Relaxed structures from a DFT study of C at the asymmetric 52.2° grain boundary (3 -4 0)/(2 -11 10) (Σ75) in CsCl-type NiAl

They can include metastable forms and reference structures, such as a clean host or a free molecule. Learned potentials proposed many of the starting structures, and made any amorphous part.

A form of the boundary (Al155C4Ni155), relaxed in r2SCAN:
314
Lattice="8.5913 0 -0.001 -2.8638 14.3188 -0.0095 0.8328 -6.4813 30.3887" pbc="T T T"
Al 0 0 0
Al 2.869 0.004 -0.002
Al 2.855 14.294 -0.002
Ni -1.423 12.327 0.2
Ni 1.437 12.315 0.195
Ni 4.297 12.31 0.209
Al 0.007 10.309 0.53
Al 2.868 10.302 0.525
Al 5.738 10.309 0.521
Ni -1.427 8.298 0.883
Ni 1.425 8.293 0.865
Ni 4.301 8.298 0.865
Al -0.018 6.296 1.138
Al 2.861 6.306 1.15
Al 5.73 6.305 1.15
Ni 4.297 4.292 1.444
Ni 7.134 4.284 1.426
Ni 1.428 4.298 1.454
Al -0.009 2.286 1.794
Al 2.863 2.294 1.801
Al 5.73 2.285 1.804
Ni 1.441 0.301 2.055
Ni 4.305 0.29 2.076
Ni 7.159 0.292 2.073
Al 0.013 12.604 2.218
Al 2.867 12.597 2.22
Al 5.751 12.609 2.22
Ni -1.415 10.594 2.49
Ni 1.427 10.578 2.49
Ni 4.317 10.582 2.479
Al -0.018 8.588 2.884
Al 2.849 8.587 2.862
Al 5.748 8.595 2.881
Ni 1.378 6.6 3.149
Ni 4.307 6.615 3.163
Ni 7.154 6.597 3.179
Al -0.057 4.561 3.381
Al 2.874 4.601 3.407
Al 5.703 4.591 3.425
Ni 1.416 2.584 3.825
Ni 4.316 2.613 3.826
Ni 7.148 2.564 3.866
Al 0.015 0.614 4.107
Al 2.886 0.601 4.112
Al 5.719 0.601 4.141
Ni -1.374 12.9 4.227
Ni 1.433 12.875 4.226
Ni 4.325 12.903 4.185
Al 2.906 10.857 4.421
Al 5.768 10.871 4.439
Al 0.012 10.868 4.47
Ni 1.361 8.848 4.91
Ni 4.301 8.887 4.882
Ni -1.375 8.89 5.017
Al 2.797 6.913 5.107
Ni 1.367 4.85 5.218
Al 5.752 6.917 5.18
Ni 7.089 4.833 5.322
Al -0.055 6.826 5.256
Ni 4.274 4.942 5.43
Al 2.893 2.966 5.762
Al 5.742 2.845 5.933
Al -0.024 2.954 5.99
Al 5.8 -1.205 6.16
Al 8.624 -1.131 6.16
Ni 7.198 0.857 6.221
Ni 1.444 0.962 6.233
Al 2.946 -1.244 6.298
Ni 1.552 11.034 6.293
Ni 4.373 11.176 6.329
Ni -1.441 11.149 6.368
Ni 4.369 0.887 6.492
Al 2.853 9.062 6.903
Al 5.652 9.224 6.935
Ni 4.223 7.08 7.09
Al 2.445 5.342 7.192
Ni -0.1 5.125 7.284
Al 5.766 5.191 7.337
Ni -1.425 7.329 7.298
Ni 1.165 7.363 7.294
C 2.81 1.704 7.369
Al -0.072 9.462 7.422
Ni 1.775 3.162 8.053
Al 2.994 11.285 8.22
Ni 7.335 -1.146 8.263
Ni 0.536 11.773 8.334
Ni 2.634 0.096 8.385
Al 0.229 0.813 8.389
Al -1.738 12.34 8.376
Al 4.969 -0.507 8.545
C 4.49 8.327 8.548
Ni 6.48 1.477 8.679
Al 4.194 2.168 8.788
Al -0.543 3.412 8.926
Ni 5.72 3.989 9.332
Ni 1.152 5.46 9.304
Al -1.26 5.987 9.345
Ni 4.987 6.574 9.346
Al 2.534 7.461 9.346
Al 3.446 4.655 9.393
Ni 0.025 8.039 9.532
Al 6.228 8.743 9.632
Ni 3.677 9.577 9.816
Al 1.284 10.106 9.935
Ni -1.096 10.767 10.114
Al 5.093 11.52 10.173
Ni 5.567 -2.159 10.343
Al 3.151 -1.47 10.394
Ni 0.758 -0.74 10.373
Al 7.004 -0.153 10.511
Ni 4.635 0.518 10.676
Al 2.273 1.166 10.651
Ni -0.076 1.799 10.763
Al 6.176 2.409 10.983
Al 1.413 3.77 11.018
Ni 3.819 3.067 11.125
Ni -0.953 4.413 11.202
Al 5.251 5.142 11.357
Ni 2.824 5.838 11.36
Al 0.465 6.465 11.432
Ni 6.683 7.136 11.461
Al 4.288 7.805 11.602
Ni 1.888 8.447 11.634
Al -0.515 9.126 11.8
Ni 5.678 9.821 11.851
Al 3.253 10.499 12.06
Al 1.307 -2.445 12.235
Ni 0.827 11.184 12.151
Ni 7.519 -1.773 12.373
Al 5.136 -1.132 12.488
Ni 2.756 -0.447 12.551
Al 0.388 0.2 12.629
Ni 6.615 0.84 12.778
Al 4.232 1.491 12.894
Ni 1.863 2.19 12.862
Al -0.526 2.835 13.016
Ni 5.662 3.499 13.15
Al 3.281 4.202 13.202
Ni 0.898 4.837 13.234
Al 7.112 5.53 13.365
Ni 4.703 6.199 13.47
Al 2.337 6.872 13.531
Ni -0.037 7.539 13.597
Al 6.163 8.197 13.701
Ni 3.787 8.87 13.814
Al 1.381 9.535 13.897
Ni -1.023 10.219 14.004
Al 5.18 10.876 14.127
Ni 5.641 -2.773 14.266
Al 3.251 -2.09 14.357
Ni 0.856 -1.433 14.458
Al 7.079 -0.775 14.586
Ni 4.706 -0.104 14.684
Al 2.305 0.57 14.744
Ni -0.076 1.225 14.832
Al 6.142 1.901 14.968
Ni 3.762 2.579 15.023
Al 1.365 3.226 15.077
Ni 7.574 3.908 15.191
Al 5.191 4.591 15.307
Ni 2.794 5.237 15.362
Al 0.415 5.916 15.416
Ni 6.633 6.591 15.552
Al 4.251 7.246 15.641
Ni 1.85 7.921 15.7
Al -0.522 8.592 15.798
Ni 5.7 9.25 15.927
Al 3.305 9.907 16.027
Ni 0.916 10.589 16.118
Al 1.376 -3.06 16.257
Ni 7.579 -2.402 16.38
Al 5.176 -1.718 16.488
Ni 2.77 -1.053 16.571
Al 0.394 -0.381 16.684
Ni 6.594 0.277 16.787
Al 4.219 0.945 16.854
Ni 1.854 1.617 16.915
Al -0.556 2.287 17.019
Ni 5.658 2.98 17.151
Al 3.276 3.615 17.182
Ni 0.895 4.318 17.234
Al 7.082 4.982 17.369
Ni 4.694 5.627 17.522
Al 2.325 6.326 17.491
Ni -0.058 6.977 17.607
Al 6.168 7.617 17.756
Ni 3.8 8.264 17.833
Al 1.421 8.948 17.896
Ni -0.963 9.59 18.011
Al 5.25 10.262 18.149
Ni 5.729 -3.367 18.233
Al 3.303 -2.683 18.324
Ni 0.879 -2.004 18.533
Al 7.072 -1.31 18.585
Ni 4.668 -0.631 18.751
Al 2.269 0.012 18.783
Ni -0.126 0.681 18.923
Al 6.092 1.352 18.952
Ni 3.732 1.978 19.024
Al 1.305 2.675 19.027
Ni 7.51 3.404 19.182
Ni 2.737 4.749 19.259
Al 5.143 4.047 19.367
Al 0.38 5.408 19.401
Ni 6.633 6.018 19.621
Al 4.283 6.65 19.734
Ni 1.921 7.298 19.709
Al -0.447 7.97 19.873
Ni 5.799 8.557 20.011
Al 3.405 9.287 19.99
Ni 0.99 9.975 20.041
Al 1.464 -3.703 20.211
Ni 7.653 -2.95 20.27
Al 5.273 -2.289 20.449
Ni 2.879 -1.76 20.568
Al 0.329 -0.926 20.753
Ni 6.532 -0.223 20.852
Al 4.023 0.356 21.039
Ni 1.569 1.243 21.038
Al 7.816 1.83 21.04
Al 3.11 3.162 20.991
Ni 5.405 2.357 21.08
Ni 0.836 3.827 21.053
Al 7.1 4.405 21.458
Al 2.362 5.649 21.596
Ni 0.076 6.34 21.705
C 2.067 -0.51 21.836
Al 1.588 8.324 21.84
Al 8.295 -4.523 22.009
Al 6.328 7.004 21.995
Ni 3.923 7.721 21.999
Ni 6.021 -3.956 22.051
Ni -0.779 8.963 22.121
Al 3.563 -3.468 22.164
Ni 4.782 4.654 22.331
Al 6.629 -1.646 22.963
Al 0.79 2.625 23.048
C 3.747 6.113 23.015
Ni 5.391 0.454 23.091
Ni 7.982 0.487 23.087
Ni 6.657 2.691 23.1
Al 4.112 2.475 23.193
Ni 2.334 0.736 23.295
Al 0.905 -1.407 23.45
Al 3.703 -1.245 23.482
Ni 2.188 6.93 23.892
Ni 7.998 -3.333 24.016
Ni 2.183 -3.359 24.056
Ni 5.005 -3.217 24.092
Al 3.611 9.06 24.086
Ni 5.113 6.855 24.152
Ni -0.641 6.959 24.163
Al -2.067 8.948 24.225
Al 0.756 9.022 24.224
Al 6.581 4.862 24.394
Al 0.815 4.972 24.451
Al 3.663 4.85 24.622
Ni 2.283 2.875 24.954
Al 6.612 0.991 25.128
Ni -0.533 2.984 25.062
Al 0.805 0.9 25.205
Ni 5.19 2.967 25.166
Al 3.76 0.904 25.277
Ni 7.931 -1.073 25.367
Ni 2.256 -1.07 25.503
Ni 5.195 -1.031 25.474
Al 0.788 -3.054 25.946
Al 6.545 -3.051 25.914
Al 3.65 -3.041 25.964
Ni 2.232 -5.087 26.2
Ni 5.123 -5.059 26.159
Ni 7.931 -5.083 26.157
Al 0.838 7.216 26.244
Al 3.671 7.215 26.272
Al 6.541 7.203 26.278
Ni -0.591 5.253 26.519
Ni 2.241 5.204 26.559
Ni 5.141 5.232 26.559
Al 0.854 3.226 26.959
Al 3.683 3.216 26.977
Al 6.614 3.255 27.003
Ni -0.598 1.219 27.205
Ni 2.25 1.202 27.221
Ni 5.178 1.217 27.235
Al 0.809 -0.779 27.504
Al 3.707 -0.77 27.523
Al 6.574 -0.771 27.501
Ni 2.239 -2.765 27.905
Ni 5.129 -2.761 27.895
Ni 7.972 -2.777 27.894
Al 0.806 -4.792 28.165
Al 3.689 -4.781 28.164
Al 6.544 -4.787 28.166
Ni -0.602 7.524 28.312
Ni 2.252 7.527 28.308
Ni 5.115 7.516 28.329
Al 0.827 5.532 28.58
Al 3.693 5.523 28.583
Al 6.566 5.531 28.591
Ni 2.259 3.524 28.94
Ni 5.129 3.519 28.931
Ni -0.577 3.532 28.958
Al 0.827 1.511 29.235
Al 3.696 1.511 29.235
Al 6.575 1.52 29.247
Ni 2.256 -0.482 29.519
Ni 5.132 -0.476 29.519
Ni 7.984 -0.481 29.501
Al 0.818 -2.492 29.863
Al 3.688 -2.486 29.859
Al 6.55 -2.492 29.855
Ni 2.26 -4.493 30.175
Ni 5.12 -4.499 30.19
Ni 7.979 -4.511 30.184

A form of the boundary (Al157C4Ni157), relaxed in r2SCAN:
318
Lattice="8.5913 0 0.0028 -2.8638 14.3188 -0.0138 0.6561 -6.5179 30.6926" pbc="T T T"
Al 0 0 0
Al 2.865 0.004 -0.001
Al 2.872 14.287 -0.005
Ni -1.429 12.332 0.279
Ni 1.436 12.328 0.268
Ni 4.303 12.317 0.28
Al 0.005 10.317 0.569
Al 2.868 10.314 0.573
Al 5.739 10.315 0.568
Ni -1.429 8.303 0.879
Ni 1.431 8.31 0.874
Ni 4.299 8.311 0.871
Al -0.009 6.296 1.126
Al 2.863 6.301 1.135
Al 5.724 6.301 1.138
Ni 1.423 4.279 1.406
Ni 4.294 4.282 1.405
Ni 7.144 4.282 1.389
Al -0.019 2.269 1.733
Al 2.859 2.274 1.727
Al 5.739 2.269 1.729
Ni 1.43 0.291 2.062
Ni 4.307 0.287 2.089
Ni 7.158 0.279 2.088
Al 0.003 12.611 2.281
Al 2.867 12.6 2.277
Al 5.75 12.612 2.29
Ni -1.417 10.592 2.549
Ni 1.416 10.585 2.545
Ni 4.327 10.587 2.535
Al -0.01 8.59 2.871
Al 2.861 8.586 2.868
Al 5.746 8.586 2.88
Ni 1.403 6.593 3.13
Ni 7.158 6.582 3.149
Ni 4.298 6.582 3.162
Al -0.045 4.555 3.355
Al 2.863 4.585 3.374
Al 5.719 4.569 3.385
Ni 1.401 2.561 3.714
Ni 4.318 2.59 3.693
Ni 7.141 2.552 3.789
Al 0.008 0.583 4.14
Al 2.883 0.58 4.118
Al 5.71 0.583 4.167
Ni -1.382 12.9 4.324
Ni 1.426 12.858 4.272
Ni 4.317 12.882 4.26
Al 2.894 10.85 4.465
Al 5.779 10.866 4.518
Al -0.01 10.871 4.555
Ni 1.382 8.881 4.888
Ni 4.328 8.853 4.877
Ni -1.39 8.873 4.958
Al -0.017 6.891 5.137
Al 2.819 6.896 5.107
Ni 1.34 4.854 5.245
Al 5.734 6.879 5.154
Ni 7.125 4.852 5.345
Ni 4.315 4.885 5.37
Al 2.829 2.899 5.601
Al -0.03 2.828 5.823
Al 5.758 2.836 5.824
Al 5.78 -1.198 6.244
Al 8.607 -1.156 6.26
Ni 7.164 0.821 6.301
Ni 1.499 0.954 6.342
Al 2.946 -1.207 6.389
Ni 1.533 11.092 6.354
Ni 4.327 11.142 6.371
Ni -1.441 11.118 6.53
Ni 4.415 0.932 6.687
Al 2.854 9.151 6.839
Al 5.739 9.03 6.87
Al -0.038 5.14 7.232
Al 2.626 5.264 7.201
Ni 4.003 7.173 7.237
Ni 1.349 7.271 7.181
Ni -1.14 7.26 7.331
Al 5.68 5.232 7.379
Al 0.062 9.411 7.408
C 2.863 1.807 7.474
Ni 4.088 3.427 7.48
Ni 1.503 3.159 7.843
C 5.703 7.266 8.097
Ni 7.333 -1.151 8.398
Ni 5.428 10.695 8.416
Al 3.007 11.231 8.365
Ni 0.553 11.755 8.444
Ni 2.633 0.18 8.516
Al 0.205 0.836 8.501
Al -1.67 12.492 8.529
Al 4.941 -0.569 8.676
Ni 6.458 1.391 8.834
Al 4.149 1.971 9.188
Al -0.6 3.345 9.156
Ni 0.997 5.369 9.345
Ni 5.667 3.955 9.422
Al 2.411 7.45 9.408
Al 3.31 4.533 9.521
Al 7.12 6.013 9.501
Ni 4.711 6.617 9.624
Ni 0 7.991 9.607
Al 6.097 8.716 9.671
Ni 3.688 9.543 10.022
Al 1.229 10.073 10.034
Ni -1.188 10.744 10.188
Al 5.011 11.588 10.443
Ni 5.444 -2.144 10.494
Al 3.069 -1.497 10.528
Ni 0.708 -0.7 10.553
Al 6.943 -0.174 10.677
Ni 4.593 0.421 10.905
Al 2.202 1.148 10.861
Ni -0.16 1.766 10.975
Al 6.096 2.39 11.14
Al 1.326 3.758 11.201
Ni 3.735 3.032 11.32
Ni -1.054 4.404 11.324
Ni 2.765 5.835 11.419
Al 5.156 5.097 11.489
Al 0.389 6.452 11.517
Ni 6.583 7.129 11.61
Al 4.194 7.804 11.728
Ni 1.82 8.454 11.736
Al -0.596 9.093 11.878
Ni 5.608 9.791 12.018
Al 3.17 10.489 12.209
Ni 0.743 11.14 12.26
Al 1.238 -2.472 12.374
Ni 7.432 -1.788 12.582
Al 5.06 -1.177 12.682
Ni 2.679 -0.488 12.707
Al 0.316 0.178 12.814
Ni 6.547 0.821 12.942
Al 4.152 1.455 13.077
Ni 1.775 2.172 13.063
Al -0.613 2.831 13.174
Ni 5.568 3.474 13.298
Al 3.193 4.196 13.355
Ni 0.809 4.843 13.367
Al 7.029 5.508 13.496
Ni 4.64 6.187 13.611
Al 2.259 6.853 13.633
Ni -0.122 7.513 13.721
Al 6.08 8.175 13.845
Ni 3.702 8.85 13.955
Al 1.297 9.513 14.02
Ni -1.103 10.182 14.12
Al 5.103 10.853 14.292
Ni 5.569 -2.801 14.443
Al 3.171 -2.122 14.499
Ni 0.778 -1.456 14.613
Al 6.997 -0.787 14.772
Ni 4.621 -0.129 14.872
Al 2.228 0.541 14.911
Ni -0.151 1.222 14.995
Al 6.057 1.876 15.134
Ni 3.672 2.546 15.193
Al 1.285 3.221 15.236
Ni -1.099 3.887 15.343
Al 5.108 4.552 15.451
Ni 2.722 5.227 15.493
Al 0.337 5.897 15.552
Ni 6.544 6.551 15.692
Al 4.166 7.233 15.776
Ni 1.772 7.903 15.815
Al -0.603 8.56 15.914
Ni 5.615 9.229 16.074
Al 3.223 9.895 16.187
Ni 0.824 10.574 16.243
Al 1.291 -3.08 16.395
Ni 7.497 -2.409 16.567
Al 5.097 -1.739 16.666
Ni 2.692 -1.077 16.732
Al 0.313 -0.401 16.842
Ni 6.516 0.261 16.965
Al 4.134 0.92 17.053
Ni 1.754 1.587 17.075
Al -0.636 2.266 17.191
Ni 5.585 2.931 17.319
Al 3.2 3.578 17.332
Ni 0.826 4.299 17.388
Al 7.006 4.943 17.513
Ni 4.618 5.601 17.624
Al 2.242 6.318 17.61
Ni -0.153 6.953 17.744
Al 6.078 7.596 17.872
Ni 3.714 8.262 17.98
Al 1.334 8.95 18.004
Ni -1.038 9.562 18.105
Al 5.156 10.246 18.312
Ni 5.651 -3.366 18.426
Al 3.223 -2.716 18.478
Ni 0.786 -2.017 18.668
Al 6.99 -1.32 18.808
Ni 4.573 -0.681 18.951
Al 2.2 -0.031 18.958
Ni -0.19 0.645 19.076
Al 6.005 1.321 19.169
Al 1.237 2.676 19.198
Ni 3.629 1.938 19.267
Ni 7.447 3.369 19.362
Ni 2.658 4.741 19.366
Al 5.068 4.015 19.485
Al 0.298 5.383 19.546
Ni 6.553 6.007 19.712
Al 4.191 6.625 19.826
Ni 1.8 7.353 19.782
Al -0.549 7.947 20.01
Ni 5.685 8.473 20.134
Al 1.383 -3.815 20.243
Al 3.324 9.271 20.159
Ni 0.95 9.917 20.193
Ni 7.581 -2.971 20.499
Al 5.165 -2.299 20.652
Ni 2.706 -1.769 20.665
Al 0.297 -0.942 21.016
Ni 6.393 -0.218 21.079
Ni 1.683 1.156 21.063
Al -0.727 1.761 21.186
Al 3.084 3.241 21.165
Al 3.982 0.324 21.279
Ni 5.397 2.404 21.342
Ni 0.726 3.818 21.265
Al 6.993 4.428 21.531
Al 2.244 5.803 21.498
Ni -0.065 6.382 21.853
Al 1.453 8.342 22.011
Al 5.2 9.6 22.144
Ni 5.84 -3.982 22.243
Al 6.188 6.937 22.186
Ni 3.761 7.593 22.171
Al 3.386 -3.457 22.322
Ni 0.965 -2.922 22.271
Ni -0.939 8.925 22.289
C 0.69 0.507 22.59
Ni 4.89 4.615 22.844
Ni 2.305 4.347 23.206
C 3.53 5.966 23.212
Al 6.332 -1.638 23.278
Al 0.714 2.541 23.307
Ni 7.534 0.513 23.356
Ni 2.391 0.6 23.45
Ni 5.044 0.502 23.505
Al 3.768 2.509 23.486
Al 6.432 2.633 23.454
Al 3.539 -1.378 23.848
Al 0.655 -1.257 23.817
Ni 1.979 6.841 24
Ni 7.834 -3.344 24.156
Ni 2.067 -3.369 24.316
Ni 4.86 -3.319 24.332
Ni 4.894 6.82 24.344
Al 3.448 8.98 24.297
Ni -0.771 6.953 24.385
Al -2.213 8.929 24.427
Al 0.613 8.972 24.442
Al 0.636 4.937 24.862
Al 6.423 4.946 24.864
Al 3.564 4.875 25.086
Ni -0.731 2.921 25.342
Ni 2.078 2.888 25.316
Ni 5.053 2.92 25.442
Al 0.659 0.894 25.533
Al 6.411 0.882 25.549
Al 3.574 0.877 25.579
Ni 7.784 -1.1 25.729
Ni 2.066 -1.08 25.809
Ni 5.011 -1.108 25.798
Al 6.404 -3.098 26.132
Al 0.614 -3.092 26.168
Al 3.5 -3.077 26.221
Ni 2.077 -5.109 26.426
Ni 4.968 -5.085 26.415
Ni 7.775 -5.127 26.362
Al 0.683 7.19 26.519
Al 6.386 7.191 26.547
Al 3.511 7.193 26.568
Ni -0.747 5.222 26.897
Ni 2.075 5.183 26.994
Ni 4.993 5.213 26.972
Al 0.674 3.204 27.301
Al 3.531 3.189 27.313
Al 6.439 3.219 27.332
Ni -0.765 1.191 27.537
Ni 2.095 1.191 27.524
Ni 4.99 1.181 27.556
Al 0.648 -0.812 27.807
Al 3.532 -0.812 27.819
Al 6.403 -0.816 27.815
Ni 4.978 -2.812 28.141
Ni 7.81 -2.819 28.137
Ni 2.066 -2.814 28.151
Al 0.644 -4.838 28.396
Al 3.526 -4.827 28.41
Al 6.39 -4.838 28.406
Ni -0.764 7.494 28.598
Ni 2.086 7.486 28.597
Ni 4.963 7.482 28.624
Al 0.655 5.504 28.958
Al 3.534 5.5 28.96
Al 6.413 5.504 28.953
Ni -0.751 3.492 29.298
Ni 2.1 3.492 29.282
Ni 4.97 3.495 29.28
Al 0.67 1.472 29.548
Al 3.53 1.472 29.551
Al 6.402 1.477 29.561
Ni 2.094 -0.537 29.816
Ni 4.962 -0.536 29.812
Ni 7.823 -0.53 29.807
Al 0.654 -2.541 30.119
Al 3.525 -2.541 30.113
Al 6.389 -2.544 30.117
Ni 4.958 -4.554 30.418
Ni 7.822 -4.559 30.408
Ni 2.09 -4.543 30.407
